Relaxed crystal structures

K2Sr(O2)2 (Ibam), relaxed in r2SCAN:
{"group": "Ibam", "cell": {"a": 6.751, "b": 10.284, "c": 6.754}, "sites": [["Sr", "4a", 0, 0, 0.25], ["K", "8g", 0, 0.3444, 0.25], ["O", "8j", 0.2703, 0.0192, 0], ["O", "8j", 0.1652, 0.1491, 0]]}

Rb2Sr(O2)2 (Ibam), relaxed in r2SCAN:
{"group": "Ibam", "cell": {"a": 6.937, "b": 10.768, "c": 6.908}, "sites": [["Sr", "4a", 0, 0, 0.25], ["Rb", "8g", 0, 0.3423, 0.25], ["O", "8j", 0.2615, 0.016, 0], ["O", "8j", 0.159, 0.1399, 0]]}
